Relaxed surfaces of Ta4Ca3N8 (R-3m)

Miller indices refer to the conventional cell with roughly a = 6.3 Å, c = 16.7 Å. A slab's termination, or an adsorbate's site, needn't be the most stable one. Unless it was free, the lattice is the bulk crystal's, which may come from another functional.

A (01-12) slab (9 Ca, 24 N and 12 Ta atoms), relaxed in r2SCAN with the first 15 atoms held:
45
Lattice="6.2458 0 0 0 6.6708 0 0 0 26.7065" pbc="T T F"
N 0 0.805 12.061
N 3.123 0.862 12.121
Ca 1.561 2.696 12.228
Ca 4.684 2.696 12.228
Ta 1.561 6.032 12.228
Ta 4.684 6.032 12.228
N 0 4.53 12.335
N 3.123 4.588 12.396
N 1.579 5.997 14.361
N 4.667 5.997 14.361
Ca 3.123 1.234 14.503
Ta 0 4.57 14.503
Ta 3.123 4.57 14.503
N 1.579 3.142 14.646
N 4.667 3.142 14.646
N 3.123 3.692 7.484
N 0 3.738 7.627
Ca 1.593 5.67 7.596
Ca 4.652 5.67 7.596
N 3.123 0.882 7.75
N 0 0.895 7.77
Ta 1.59 2.391 7.896
Ta 4.656 2.391 7.896
N 1.54 2.289 9.821
N 4.706 2.289 9.821
Ta 0 0.746 9.967
Ta 3.123 0.692 10.006
Ca 0 4.224 10.003
N 1.541 6.043 9.998
N 4.705 6.043 9.998
N 3.123 4.585 16.612
Ca 1.546 6.405 16.735
Ca 4.7 6.405 16.735
Ta 1.558 3.184 16.815
Ta 4.688 3.184 16.815
N 0 4.62 16.755
N 0 1.641 16.927
N 3.123 1.583 16.919
Ta 3.123 1.516 18.887
Ta 0 1.564 18.874
N 1.536 3.04 18.859
N 4.709 3.04 18.859
N 1.54 0.295 19.142
N 4.706 0.295 19.142
Ca 0 4.916 19.296

A (0001) slab (12 Ca, 32 N and 16 Ta atoms), relaxed in r2SCAN:
60
Lattice="6.2458 0 0 0 10.8181 0 0 0 26.2443" pbc="T T F"
Ca 0.279 5.39 7.61
Ca 4.567 2.628 7.678
Ca 4.612 8.265 7.679
N 6.208 3.603 9.12
N 4.734 6.35 9.118
N 4.681 0.948 9.236
N 3.149 3.578 9.235
N 1.577 6.263 9.24
N 3.139 9.001 9.217
N 6.197 9.024 9.205
N 1.534 0.883 9.297
Ta 1.547 9.871 10.108
Ta 3.046 1.759 10.248
Ta 6.201 1.841 10.328
Ta 1.582 4.448 10.339
Ta 0.008 7.209 10.314
Ta 3.091 7.167 10.278
Ta 4.7 4.503 10.359
Ta 4.651 9.943 10.429
N 3.138 0.007 11.434
N 6.236 5.438 11.438
N 1.549 8.086 11.392
N 4.719 8.097 11.436
N 1.595 2.695 11.458
N 4.686 2.713 11.469
N 3.123 5.397 11.533
N 6.217 10.81 11.513
Ca 1.575 0.859 13.082
Ca 3.165 3.606 13.131
Ca 1.551 6.289 13.118
Ca 4.674 6.332 13.126
Ca 0.042 9.015 13.113
Ca 4.698 0.944 13.162
N 3.094 1.811 14.731
N 0 7.224 14.711
N 0.015 1.796 14.81
N 1.596 4.524 14.809
N 3.113 7.183 14.806
N 1.563 9.908 14.775
N 4.718 9.926 14.786
N 4.672 4.535 14.852
Ta 1.528 2.678 15.815
Ta 3.131 5.413 15.93
Ta 1.577 8.118 15.885
Ta 4.705 8.173 15.905
Ta 3.078 10.78 15.916
Ta 6.169 0.045 15.996
Ta 6.214 5.454 15.966
Ta 4.67 2.75 16.137
N 4.657 0.92 16.948
N 1.559 0.855 17.008
N 0.016 3.62 17.027
N 3.075 3.597 17.039
N 4.7 6.358 17.004
N 0.026 9.043 17.01
N 1.612 6.271 17.127
N 3.085 9.018 17.124
Ca 1.489 4.356 18.566
Ca 3.402 7.231 18.634
Ca 1.444 9.993 18.567
